Relaxed surfaces of CaH2 (Pnma)

Miller indices refer to the conventional cell with roughly a = 5.9 Å, b = 3.6 Å, c = 6.8 Å. A slab's termination, or an adsorbate's site, needn't be the most stable one. Unless it was free, the lattice is the bulk crystal's, which may come from another functional.

A (100) slab (8 Ca and 16 H atoms), relaxed in r2SCAN:
24
Lattice="3.555 0 0 0 6.7597 0 0 0 26.4882" pbc="T T F"
H 2.666 5.511 7.793
H 2.666 2.759 8.014
Ca 0.889 4.213 8.62
Ca 2.666 0.709 8.971
H 0.889 6.332 9.491
H 0.889 2.208 10.093
H 2.666 4.599 10.444
H 2.666 0.501 11.192
Ca 0.889 5.998 11.732
Ca 2.666 2.658 11.82
H 0.889 3.864 12.406
H 0.889 1.201 13.092
H 2.666 5.559 13.397
H 2.666 2.896 14.082
Ca 0.889 4.102 14.668
Ca 2.666 0.761 14.756
H 0.889 6.259 15.296
H 0.889 2.161 16.044
H 2.666 4.552 16.395
H 2.666 0.427 16.998
Ca 0.889 6.051 17.518
Ca 2.666 2.547 17.868
H 0.889 4.001 18.475
H 0.889 1.249 18.695

A (001) slab (8 Ca and 16 H atoms), relaxed in r2SCAN:
24
Lattice="3.555 0 0 0 5.8885 0 0 0 27.5417" pbc="T T F"
H 0.889 3.123 7.651
H 2.666 0.734 8.089
Ca 2.666 4.388 8.139
H 0.889 5.066 9.258
Ca 0.889 1.42 9.366
H 2.666 3.057 9.959
H 2.666 0.115 10.873
Ca 0.889 4.347 11.379
H 0.889 2.067 11.561
H 2.666 3.781 12.594
Ca 2.666 1.518 12.803
H 0.889 5.728 13.289
H 0.889 2.784 14.253
Ca 2.666 4.462 14.739
H 2.666 0.837 14.947
H 0.889 5.011 15.981
Ca 0.889 1.402 16.163
H 2.666 3.059 16.668
H 2.666 0.113 17.582
Ca 0.889 4.364 18.176
H 0.889 2.121 18.284
Ca 2.666 1.444 19.402
H 2.666 3.679 19.453
H 0.889 0.178 19.891

A (011) slab (16 Ca and 32 H atoms), relaxed in r2SCAN:
48
Lattice="5.8885 0 0 0 7.6376 0 0 0 27.1414" pbc="T T F"
H 2.496 0.153 7.783
H 0.449 3.972 7.783
H 4.959 1.784 8.22
H 3.873 5.603 8.22
Ca 1.328 1.939 8.496
Ca 1.616 5.758 8.496
Ca 4.53 3.741 9.256
Ca 4.303 7.559 9.256
H 2.305 3.789 9.351
H 0.639 7.608 9.351
H 2.948 1.461 10.278
H 5.884 5.28 10.278
H 0.193 2.37 10.628
H 2.751 6.189 10.628
H 4.976 0.052 11.417
H 3.856 3.871 11.417
Ca 1.347 0.249 11.557
Ca 1.597 4.067 11.557
Ca 4.335 1.938 12.436
Ca 4.497 5.757 12.436
H 2.083 2.143 12.568
H 0.861 5.961 12.568
H 5.758 3.635 13.36
H 3.074 7.454 13.36
H 0.13 0.693 13.781
H 2.814 4.512 13.781
H 3.805 2.185 14.573
H 5.028 6.004 14.573
Ca 1.553 2.39 14.706
Ca 1.391 6.209 14.706
Ca 4.292 0.261 15.584
Ca 4.541 4.079 15.584
H 2.032 0.457 15.725
H 0.912 4.276 15.725
H 5.695 1.958 16.513
H 3.137 5.777 16.513
H 2.94 2.867 16.863
H 0.004 6.686 16.863
H 3.583 0.539 17.79
H 5.25 4.358 17.79
Ca 1.358 0.587 17.886
Ca 1.586 4.406 17.886
Ca 4.56 2.389 18.645
Ca 4.273 6.207 18.645
H 0.929 2.544 18.921
H 2.015 6.363 18.921
H 5.44 0.356 19.359
H 3.393 4.175 19.359

A (111) slab (16 Ca and 32 H atoms), relaxed in r2SCAN:
48
Lattice="6.8784 0 0 1.8374 7.4132 0 0 0 26.3066" pbc="T T F"
H 0.664 1.608 7.945
H 1.503 5.579 7.851
H 2.423 3.334 8.3
Ca 7.176 3.745 8.651
Ca 6.086 0.133 8.76
H 4.9 2.068 8.993
H 5.655 6.74 9.036
Ca 2.603 1.392 9.281
Ca 3.409 4.961 9.349
H 3.007 7.114 9.795
H 5.51 4.334 10.089
H 8.09 5.081 10.317
H 0.592 2.262 10.591
H 3.173 3.143 10.59
H 5.687 0.33 10.919
Ca 5.121 2.465 11.389
Ca 6.13 6.068 11.448
H 3.089 0.723 11.61
H 3.752 5.417 11.872
Ca 0.739 0.055 12.037
Ca 1.768 3.763 12.175
H 8.064 5.868 12.711
H 6.283 3.907 12.808
H 3.74 3.048 13.081
H 1.301 1.866 13.226
H 5.636 1.007 13.498
H 5.693 6.459 13.596
Ca 3.273 1.152 14.131
Ca 4.302 4.86 14.27
H 3.126 6.91 14.435
H 1.952 4.192 14.697
Ca 6.798 2.449 14.917
Ca 7.627 6.259 14.859
H 6.232 4.584 15.387
H 1.868 1.772 15.716
H 4.449 2.653 15.716
H 5.667 7.246 15.99
H 6.41 0.581 16.218
H 3.872 5.214 16.512
Ca 2.438 3.522 17.025
Ca 3.469 7.367 16.957
H 7.02 2.847 17.313
H 8.102 5.587 17.271
Ca 5.833 4.781 17.546
Ca 4.744 1.17 17.655
H 2.618 1.581 18.006
H 4.377 3.306 18.361
H 5.376 6.749 18.455

A (102) slab (32 Ca and 64 H atoms), relaxed in r2SCAN:
96
Lattice="7.1101 0 0 0 13.579 0 0 0 26.746" pbc="T T F"
H 0.889 8.03 7.978
H 4.444 8.03 7.978
H 0.889 3.874 8.057
H 4.444 3.874 8.057
H 0.889 11.043 8.332
H 4.444 11.043 8.332
H 0.889 0.889 8.432
H 4.444 0.889 8.432
Ca 2.667 9.245 8.819
Ca 6.221 9.245 8.819
Ca 2.667 2.672 8.924
Ca 6.222 2.672 8.924
Ca 0.889 5.966 9.152
Ca 4.444 5.965 9.152
Ca 2.666 12.726 9.178
Ca 6.221 12.726 9.178
H 2.667 7.191 9.709
H 6.221 7.191 9.709
H 2.666 4.735 9.802
H 6.222 4.735 9.802
H 2.666 10.833 10.388
H 6.221 10.833 10.388
H 2.666 1.038 10.466
H 6.221 1.038 10.466
H 0.889 12.71 10.48
H 4.444 12.71 10.48
H 0.889 8.82 10.699
H 4.444 8.82 10.699
H 0.889 3.034 10.792
H 4.444 3.034 10.792
H 0.889 6.04 11.486
H 4.444 6.04 11.486
Ca 0.889 0.862 11.842
Ca 4.444 0.862 11.842
Ca 2.666 7.699 11.9
Ca 6.221 7.7 11.9
Ca 0.889 10.947 11.871
Ca 4.444 10.947 11.871
Ca 2.666 4.262 12.024
Ca 6.221 4.262 12.024
H 2.666 12.695 12.455
H 6.221 12.695 12.455
H 2.666 9.772 12.692
H 6.221 9.772 12.692
H 2.666 2.139 13.083
H 6.221 2.139 13.083
H 0.889 4.142 13.355
H 4.444 4.142 13.355
H 2.666 6.072 13.391
H 6.221 6.072 13.391
H 0.889 8.075 13.663
H 4.444 8.075 13.663
H 0.889 0.441 14.054
H 4.444 0.441 14.054
H 0.889 11.098 14.291
H 4.444 11.098 14.291
Ca 0.889 5.952 14.722
Ca 4.444 5.952 14.722
Ca 0.889 2.514 14.846
Ca 4.444 2.515 14.846
Ca 2.666 9.352 14.904
Ca 6.221 9.352 14.904
Ca 2.666 12.846 14.875
Ca 6.221 12.846 14.875
H 2.666 4.174 15.26
H 6.221 4.174 15.26
H 2.666 1.394 16.047
H 6.221 1.394 16.047
H 2.666 7.18 15.954
H 6.221 7.18 15.954
H 0.889 9.176 16.28
H 4.444 9.176 16.28
H 2.666 11.083 16.266
H 6.221 11.083 16.266
H 0.889 12.96 16.358
H 4.444 12.96 16.358
H 0.889 5.479 16.944
H 4.444 5.479 16.944
H 0.889 3.023 17.037
H 4.443 3.023 17.037
Ca 2.666 4.249 17.594
Ca 6.221 4.248 17.594
Ca 0.889 11.067 17.568
Ca 4.444 11.067 17.568
Ca 0.888 7.542 17.822
Ca 4.444 7.542 17.822
Ca 0.889 0.969 17.927
Ca 4.444 0.969 17.927
H 2.666 9.325 18.314
H 6.221 9.325 18.314
H 2.666 12.75 18.414
H 6.221 12.75 18.414
H 2.666 6.34 18.689
H 6.221 6.34 18.689
H 2.666 2.184 18.768
H 6.221 2.184 18.768
